Relaxed crystal structures

UHTe (P4/nmm), relaxed in r2SCAN:
{"group": "P4/nmm", "origin": 2, "cell": {"a": 4.222, "c": 6.986}, "sites": [["U", "2c", 0.25, 0.25, 0.1634], ["H", "2a", 0.75, 0.25, 0], ["Te", "2c", 0.25, 0.25, 0.6696]]}
